Relaxed surfaces of B4S4As3 (P-3)

Miller indices refer to the conventional cell with roughly a = 6.1 Å, c = 11.8 Å. A slab's termination, or an adsorbate's site, needn't be the most stable one. Unless it was free, the lattice is the bulk crystal's, which may come from another functional.

A (0001) slab (6 As, 8 B and 8 S atoms), relaxed in r2SCAN+rVV10 with the first 8 atoms held:
22
Lattice="6.1162 0 0 -3.0581 5.2967 0 0 0 22.3528" pbc="T T F"
B 0 0 9.473
B 3.057 0 9.473
B -1.529 2.648 9.473
B 1.529 2.649 9.473
S 1.528 0.886 10.305
S 4.585 0.88 10.305
S 0 3.531 10.309
S 3.062 3.531 10.305
S 0.001 1.766 6.943
S 3.058 1.766 6.944
S -1.53 4.413 6.943
S 1.529 4.415 6.943
B 0 0 7.775
B 3.057 0 7.775
B -1.528 2.648 7.775
B 1.529 2.65 7.775
As -1.018 1.768 14.06
As 2.036 3.531 14.06
As -1.018 5.294 14.06
As 4.079 0.002 15.44
As 1.02 1.764 15.44
As 4.075 3.531 15.44

A (10-13) slab (24 As, 32 B and 32 S atoms), relaxed in r2SCAN+rVV10:
88
Lattice="6.1162 0 0 3.0581 20.0305 0 0 0 26.8039" pbc="T T F"
As 2.684 0.018 6.628
S 4.603 12.642 7.074
S 7.659 12.639 7.076
As 7.845 19.275 7.767
S 3.074 8.045 7.869
S 6.133 8.043 7.865
B 3.074 12.16 7.921
B 6.13 12.165 7.928
B 1.543 8.984 8.329
B 4.605 8.981 8.33
As 3.704 1.335 8.398
As 1.507 0.15 8.761
As 5.058 17.749 9.025
S 1.533 5.836 9.474
S 4.59 5.839 9.474
B 4.604 10.142 9.508
B 7.658 10.148 9.507
B 3.06 7.04 9.64
B 6.121 7.041 9.638
S 3.079 11.353 9.582
S 6.131 11.361 9.596
As 8.213 16.124 9.936
As 7.193 18.367 9.975
S 3.058 3.679 11.014
S 6.118 3.671 11.005
B 3.06 8.041 11.031
B 6.121 8.042 11.03
As 5.07 14.854 11.096
B 1.53 4.875 11.173
B 4.591 4.875 11.172
S 1.533 9.248 11.247
As 4.008 17.087 11.164
S 4.589 9.237 11.251
As 7.135 15.698 12.12
As 8.136 13.448 12.293
S 1.528 1.524 12.546
S 4.587 1.527 12.544
B 1.531 5.862 12.553
B 4.591 5.865 12.552
B 3.059 2.727 12.711
B 6.116 2.728 12.711
S 3.061 7.063 12.721
S 6.123 7.061 12.717
As 4.072 14.357 13.308
As 5.102 12.119 13.496
B 3.058 3.718 14.092
B 6.117 3.718 14.093
S 3.051 19.415 14.087
S 6.113 19.413 14.083
B 1.525 0.581 14.252
B 4.585 0.583 14.251
S 1.529 4.918 14.26
S 4.588 4.922 14.258
As 7.155 13.029 14.511
As 2.039 10.778 14.684
B 1.525 1.571 15.632
B 4.586 1.571 15.631
As 5.166 9.389 15.64
S 4.586 17.239 15.553
S 7.641 17.228 15.556
As 4.104 11.622 15.708
S 3.058 2.767 15.79
S 6.115 2.775 15.799
B 3.054 18.434 15.774
B 6.114 18.435 15.773
As 1.981 8.109 16.829
As 7.078 10.352 16.868
S 3.043 15.115 17.208
S 6.095 15.123 17.222
B 3.053 19.435 17.165
B 6.114 19.436 17.164
S 1.526 0.607 17.329
S 4.584 0.609 17.33
B 4.57 16.334 17.296
B 7.632 16.328 17.297
As 4.116 8.727 17.779
As 4.609 6.296 18.043
As 2.412 5.111 18.405
B 4.569 17.496 18.473
B 7.631 17.492 18.475
B 3.045 14.311 18.875
B 6.1 14.316 18.883
S 3.041 18.433 18.939
S 6.1 18.431 18.935
As 1.329 7.202 19.037
S 4.571 13.834 19.73
S 7.632 13.837 19.728
As 3.432 6.428 20.175

A (01-13) slab (24 As, 32 B and 32 S atoms), relaxed in r2SCAN+rVV10 with the first 44 atoms held:
88
Lattice="6.1162 0 0 -3.0581 20.0305 0 0 0 28.9135" pbc="T T F"
B 0 8.921 11.364
B 3.057 8.921 11.364
S 0.003 10.828 11.779
S 3.058 10.83 11.777
As 2.034 17.297 12.047
As 1.024 19.542 12.028
S -0.003 5.979 12.296
S 3.058 5.978 12.299
B 0 7.887 12.711
B 3.059 7.887 12.711
B -1.529 11.021 12.976
B 1.529 11.022 12.977
As 1.019 0.907 13.099
As -1.016 18.697 13.122
S -1.531 12.926 13.39
S 1.527 12.931 13.393
S 1.531 8.078 13.907
S 4.589 8.083 13.911
As 5.097 0.073 14.201
As 4.074 2.313 14.179
B 1.529 9.987 14.323
B 4.587 9.988 14.324
B -0.001 13.123 14.589
B 3.058 13.123 14.589
S 0 15.032 15.001
S 3.062 15.03 15.004
As 2.034 1.468 15.272
As 1.024 3.713 15.253
S 0 10.18 15.524
S 3.055 10.181 15.521
B 0.001 12.089 15.936
B 3.058 12.089 15.936
B -1.529 15.224 16.202
B 1.529 15.223 16.201
As 5.101 2.868 16.346
As 4.077 5.108 16.324
S -1.531 17.133 16.618
S 1.528 17.128 16.614
S -1.527 12.28 17.132
S 1.531 12.285 17.136
As 2.039 4.275 17.426
As 1.016 6.515 17.404
B -1.529 14.189 17.548
B 1.529 14.19 17.549
S 1.529 3.03 6.795
S 4.587 3.03 6.795
As 0.343 14.524 7.403
B 0 3.555 7.687
B 3.058 3.555 7.687
As -1.764 15.202 8.611
S -0.001 6.413 8.671
S 3.057 6.414 8.67
B 0 4.462 9.113
B 3.058 4.462 9.113
As -0.637 13.103 9.113
As 1.548 14.31 9.51
B 1.528 6.884 9.79
B 4.586 6.885 9.789
As 1.01 16.718 9.878
S 1.529 8.768 10.149
S 4.587 8.769 10.149
S 1.529 4.117 10.263
S 4.587 4.116 10.263
As -1.085 16.006 10.853
As -2.098 18.245 10.929
B 1.528 5.848 11.124
B 4.585 5.849 11.121
B -0.001 17.263 17.791
B 3.056 17.263 17.791
As 5.101 5.733 18.464
S 0.001 18.995 18.649
S 3.057 18.995 18.648
As 4.459 8.12 18.804
S 0 14.343 18.765
S 3.058 14.343 18.764
B -0.001 16.227 19.123
B 3.057 16.227 19.123
As 0.478 9.406 19.205
As 1.677 7.344 19.659
B 1.529 18.65 19.799
B -1.529 18.651 19.797
S -1.53 16.7 20.241
S 1.528 16.698 20.242
As -0.448 7.943 20.909
B -1.529 19.558 21.223
B 1.529 19.558 21.224
S 0 0.053 22.116
S 3.058 0.052 22.116

A (10-12) slab (18 As, 24 B and 24 S atoms), relaxed in r2SCAN+rVV10 with the first 25 atoms held:
66
Lattice="6.1162 0 0 0 16.1537 0 0 0 25.5546" pbc="T T F"
B 0 9.847 10.617
B 3.057 9.848 10.617
As 2.034 15.605 10.939
B 1.529 6.829 11.502
B 4.587 6.828 11.503
S 0 5.619 11.622
S 3.055 5.622 11.623
As 4.074 0.492 11.848
As 5.101 14.448 12.271
S 0.003 9.318 12.496
S 3.058 9.32 12.498
B 1.529 8.11 12.617
B 4.587 8.111 12.616
As 1.024 15.488 13.181
B 0.001 5.092 13.502
B 3.058 5.092 13.502
S 1.531 3.883 13.625
S 4.589 3.887 13.621
As 2.039 13.285 13.609
S 1.527 7.579 14.497
S 4.586 7.583 14.493
As 4.077 14.335 14.509
B 3.058 6.374 14.616
B 6.115 6.374 14.616
As 5.093 12.132 14.937
As 5.619 2.246 6.717
S 0.002 13.149 7.147
S 3.06 13.148 7.145
B 1.53 12.185 7.53
B 4.589 12.186 7.53
S 0 9.539 7.846
S 3.058 9.54 7.846
As 1.649 1.918 8.021
As 0.45 4.034 8.062
B 1.529 10.664 8.266
B 4.588 10.665 8.266
As 4.434 2.866 8.751
B 0 8.558 9.524
B 3.059 8.559 9.525
As 5.082 0.619 9.61
S 1.531 7.367 9.598
S 4.587 7.362 9.595
S 1.528 10.989 10.243
S 4.586 10.986 10.245
As 1.018 1.627 10.409
B 1.529 3.427 15.474
B 4.586 3.427 15.471
As 0.995 13.131 15.828
S 3.057 2.274 15.852
S 6.115 2.276 15.854
S 0 5.878 16.527
S 3.058 5.882 16.528
B 1.529 4.69 16.593
B 4.586 4.69 16.592
As 1.613 10.871 16.692
As 5.573 9.714 17.337
As 4.395 11.839 17.308
B 3.058 2.572 17.825
B 6.116 2.573 17.826
S 1.529 3.693 18.258
S 4.586 3.693 18.257
B 0 1.045 18.548
B 3.059 1.045 18.548
As 0.379 11.517 18.687
S 1.53 0.08 18.927
S 4.588 0.076 18.919
